Relaxed structures: R-3m RbPrSe2(10-11) on F-43m InP(110)

4 cells of RbPrSe2(10-11) on 6 of InP(110), with [01-1-1] along [1-10]; the film is strained by +4.9% and −0.3% in the plane and −1.1% along its normal. The learned potential PET-MAD placed the film on the substrate, for up to three pairs of terminations. DFT then relaxed up to 6 Å on each side of the interface, with the rest of the substrate held and the rest of the film rigid, and the same atoms of each slab alone.

The interface (66 In, 66 P, 20 Pr, 20 Rb and 40 Se atoms), relaxed in r2SCAN+rVV10:
212
Lattice="-8.3241 0 0 -4.162 -17.658 0 0 0 56" pbc="T T F"
P -10.407 -13.423 7.435
P -6.245 -13.423 7.435
P -6.245 -7.537 7.435
P -2.083 -7.537 7.435
P -6.245 -1.651 7.435
P -2.083 -1.651 7.435
In -8.327 -12.19 8.096
In -4.165 -12.19 8.096
In -8.327 -6.304 8.096
In -4.165 -6.304 8.096
In -8.327 -0.418 8.096
In -4.165 -0.418 8.096
In -10.403 -14.728 9.655
In -6.24 -14.728 9.655
In -10.403 -8.842 9.655
In -6.24 -8.842 9.655
In -6.24 -2.956 9.655
In -2.079 -2.956 9.655
P -8.322 -16.192 9.755
P -4.16 -16.192 9.755
P -8.322 -10.306 9.755
P -4.16 -10.306 9.755
P -8.322 -4.42 9.755
P -4.16 -4.42 9.755
P -10.404 -13.275 11.789
P -6.242 -13.275 11.789
In -8.322 -11.793 11.849
In -4.16 -11.793 11.849
P -6.242 -7.389 11.789
P -2.08 -7.389 11.789
In -8.322 -5.907 11.849
In -4.16 -5.907 11.849
P -6.242 -1.503 11.789
P -2.08 -1.503 11.789
In -8.322 -0.021 11.849
In -4.16 -0.021 11.849
P -8.324 -16.186 13.895
P -4.162 -16.186 13.895
In -10.405 -14.715 13.895
In -6.243 -14.715 13.895
P -8.324 -10.3 13.895
P -4.162 -10.3 13.895
In -6.243 -8.829 13.895
In -2.081 -8.829 13.895
P -8.324 -4.415 13.895
P -4.162 -4.415 13.895
In -6.243 -2.943 13.895
In -2.081 -2.943 13.895
P -10.405 -13.243 15.976
P -6.243 -13.243 15.976
In -8.324 -11.772 15.976
In -4.162 -11.772 15.976
P -6.243 -7.357 15.976
P -2.081 -7.357 15.976
In -8.324 -5.886 15.976
In -4.162 -5.886 15.976
P -6.243 -1.472 15.976
P -2.081 -1.472 15.976
In -4.162 0 15.976
In 0 0 15.976
P -8.324 -16.186 18.058
P -4.162 -16.186 18.058
In -10.405 -14.715 18.058
In -6.243 -14.715 18.058
P -8.324 -10.3 18.058
P -4.162 -10.3 18.058
In -6.243 -8.829 18.058
In -2.081 -8.829 18.058
P -8.324 -4.415 18.058
P -4.162 -4.415 18.058
In -6.243 -2.943 18.058
In -2.081 -2.943 18.058
P -10.405 -13.243 20.139
P -6.243 -13.243 20.139
In -8.324 -11.772 20.139
In -4.162 -11.772 20.139
P -6.243 -7.357 20.139
P -2.081 -7.357 20.139
In -8.324 -5.886 20.139
In -4.162 -5.886 20.139
P -6.243 -1.472 20.139
P -2.081 -1.472 20.139
In -4.162 0 20.139
In 0 0 20.139
P -8.324 -16.186 22.22
P -4.162 -16.186 22.22
In -10.405 -14.715 22.22
In -6.243 -14.715 22.22
P -8.324 -10.3 22.22
P -4.162 -10.3 22.22
In -6.243 -8.829 22.22
In -2.081 -8.829 22.22
P -8.324 -4.415 22.22
P -4.162 -4.415 22.22
In -6.243 -2.943 22.22
In -2.081 -2.943 22.22
In -8.299 -0.056 24.221
P -10.394 -13.25 24.332
P -6.264 -13.227 24.302
In -4.161 -11.783 24.294
P -6.232 -7.404 24.313
In -8.31 -5.909 24.256
In -4.141 -5.922 24.293
P -6.229 -1.488 24.277
P -2.093 -1.454 24.296
In -4.174 -0.003 24.279
In -8.348 -11.726 24.376
P -2.06 -7.438 24.404
P -4.028 -16.183 26.229
P -8.364 -4.26 26.248
In -6.16 -14.844 26.272
P -4.208 -4.326 26.287
P -8.27 -16.236 26.378
In -2.146 -2.866 26.429
In -10.284 -14.687 26.471
P -4.249 -10.359 26.46
In -6.35 -8.842 26.452
In -6.23 -2.812 26.456
P -8.354 -10.44 26.647
In -2.162 -8.911 26.582
In -8.643 -6.295 27.647
In -4.011 -12.322 28.045
In -8.259 -0.261 28.011
In -4.426 -5.786 28.319
P -6.505 -7.287 28.431
In -4.102 -0.105 28.418
P -5.97 -13.799 28.548
In -8.062 -12.373 28.502
P -1.98 -1.574 28.633
P -2.379 -7.296 28.658
P -6.219 -1.509 28.652
P -10.303 -13.566 28.783
Rb -7.687 -4.104 30.034
Rb -8.566 -9.155 30.23
Se -4.357 -4.028 30.402
Se -8.065 -16.712 30.824
Se -7.134 -11.932 31.075
Se -5.713 -7.872 31.379
Pr -5.942 -14.755 31.633
Pr -2.656 -1.681 31.654
Pr -3.456 -6.299 31.976
Pr -4.789 -10.431 32.106
Se -4.683 -17.491 32.565
Se -3.658 -13.15 32.699
Se -1.307 -4.257 32.786
Se -2.29 -8.907 32.899
Rb -10.063 -15.984 33.351
Rb -6.738 -2.691 33.494
Rb -8.978 -11.809 33.728
Rb -7.751 -7.19 33.79
Se -6.969 -14.625 34.426
Se -3.793 -1.377 34.401
Se -4.756 -5.745 34.551
Se -5.907 -10.219 34.7
Pr -5.735 -17.233 35.393
Pr -4.692 -12.883 35.484
Pr -3.603 -8.416 35.548
Pr -2.563 -3.965 35.471
Se -11.793 -15.463 36.437
Se -10.752 -11.048 36.437
Se -9.712 -6.633 36.437
Se -8.671 -2.219 36.437
Rb -8.83 -13.97 37.323
Rb -7.79 -9.556 37.323
Rb -6.749 -5.141 37.323
Rb -5.709 -0.727 37.323
Se -6.902 -16.892 38.208
Se -5.862 -12.478 38.208
Se -4.821 -8.063 38.208
Se -3.781 -3.649 38.208
Pr -4.637 -15.155 39.175
Pr -3.597 -10.74 39.175
Pr -2.556 -6.325 39.175
Pr -1.516 -1.911 39.175
Se -10.691 -13.42 40.14
Se -9.651 -9.005 40.14
Se -8.611 -4.591 40.14
Se -7.57 -0.176 40.14
Rb -8.77 -16.342 41.026
Rb -7.729 -11.927 41.026
Rb -6.689 -7.513 41.026
Rb -5.648 -3.098 41.026
Se -5.801 -14.849 41.912
Se -4.761 -10.435 41.912
Se -3.72 -6.02 41.912
Se -2.68 -1.606 41.912
Pr -4.577 -17.526 42.879
Pr -3.536 -13.112 42.879
Pr -2.496 -8.697 42.879
Pr -1.455 -4.283 42.879
Se -10.581 -15.755 43.798
Se -9.537 -11.325 43.8
Se -8.5 -6.926 43.798
Se -7.455 -2.496 43.8
Rb -7.563 -14.227 44.837
Rb -5.482 -5.398 44.837
Rb -6.543 -9.939 44.903
Rb -4.462 -1.11 44.903
Se -5.681 -17.235 45.703
Se -4.559 -12.801 45.662
Se -3.6 -8.406 45.703
Se -2.478 -3.972 45.662
Pr -11.619 -15.468 46.487
Pr -10.49 -11.121 46.532
Pr -9.539 -6.639 46.487
Pr -8.409 -2.292 46.532
Se -9.577 -13.683 47.578
Se -8.591 -9.169 47.617
Se -7.496 -4.854 47.578
Se -6.51 -0.34 47.617
Rb -7.869 -16.427 48.486
Rb -5.788 -7.598 48.486

The strained slab of R-3m RbPrSe2(10-11) alone (20 Pr, 20 Rb and 40 Se atoms), relaxed in r2SCAN+rVV10:
80
Lattice="-8.3241 0 0 -4.162 -17.658 0 0 0 32" pbc="T T F"
Rb -8.58 -9.526 6.708
Rb -6.5 -0.696 6.709
Se -7.854 -16.799 7.615
Se -6.866 -12.271 7.649
Se -5.773 -7.97 7.615
Se -4.788 -3.443 7.652
Pr -5.972 -14.834 8.709
Pr -3.892 -6.006 8.71
Pr -4.859 -10.486 8.78
Pr -2.78 -1.657 8.78
Se -4.526 -17.557 9.488
Se -3.57 -13.156 9.549
Se -2.444 -8.728 9.488
Se -1.491 -4.325 9.549
Rb -9.928 -15.994 10.287
Rb -7.85 -7.157 10.281
Rb -8.904 -11.712 10.358
Rb -6.824 -2.88 10.36
Se -6.928 -14.635 11.399
Se -5.882 -10.199 11.421
Se -4.848 -5.806 11.4
Se -3.802 -1.369 11.422
Pr -5.632 -17.273 12.301
Pr -4.611 -12.863 12.31
Pr -3.551 -8.444 12.302
Pr -2.53 -4.034 12.311
Se -11.737 -15.493 13.271
Se -10.697 -11.078 13.271
Se -9.656 -6.664 13.271
Se -8.616 -2.249 13.271
Rb -8.775 -14.001 14.157
Rb -7.734 -9.586 14.157
Rb -6.694 -5.171 14.157
Rb -5.653 -0.757 14.157
Se -6.847 -16.922 15.042
Se -5.807 -12.508 15.042
Se -4.766 -8.093 15.042
Se -3.726 -3.679 15.042
Pr -4.582 -15.185 16.009
Pr -3.542 -10.77 16.009
Pr -2.501 -6.356 16.009
Pr -1.46 -1.941 16.009
Se -10.636 -13.45 16.974
Se -9.596 -9.035 16.974
Se -8.555 -4.621 16.974
Se -7.515 -0.206 16.974
Rb -8.714 -16.372 17.86
Rb -7.674 -11.957 17.86
Rb -6.633 -7.543 17.86
Rb -5.593 -3.128 17.86
Se -5.746 -14.879 18.746
Se -4.705 -10.465 18.746
Se -3.665 -6.05 18.746
Se -2.624 -1.636 18.746
Pr -4.521 -17.556 19.713
Pr -3.481 -13.142 19.713
Pr -2.44 -8.727 19.713
Pr -1.4 -4.313 19.713
Se -10.526 -15.785 20.633
Se -9.481 -11.355 20.635
Se -8.445 -6.956 20.633
Se -7.4 -2.526 20.635
Rb -7.508 -14.257 21.671
Rb -6.488 -9.97 21.737
Rb -5.427 -5.428 21.671
Rb -4.407 -1.141 21.737
Se -5.625 -17.265 22.538
Se -4.503 -12.831 22.496
Se -3.544 -8.436 22.538
Se -2.422 -4.002 22.496
Pr -11.564 -15.498 23.322
Pr -9.483 -6.669 23.322
Pr -10.435 -11.151 23.367
Pr -8.354 -2.322 23.367
Se -9.522 -13.713 24.412
Se -7.441 -4.884 24.412
Se -8.535 -9.199 24.451
Se -6.454 -0.37 24.451
Rb -7.814 -16.457 25.321
Rb -5.733 -7.628 25.321
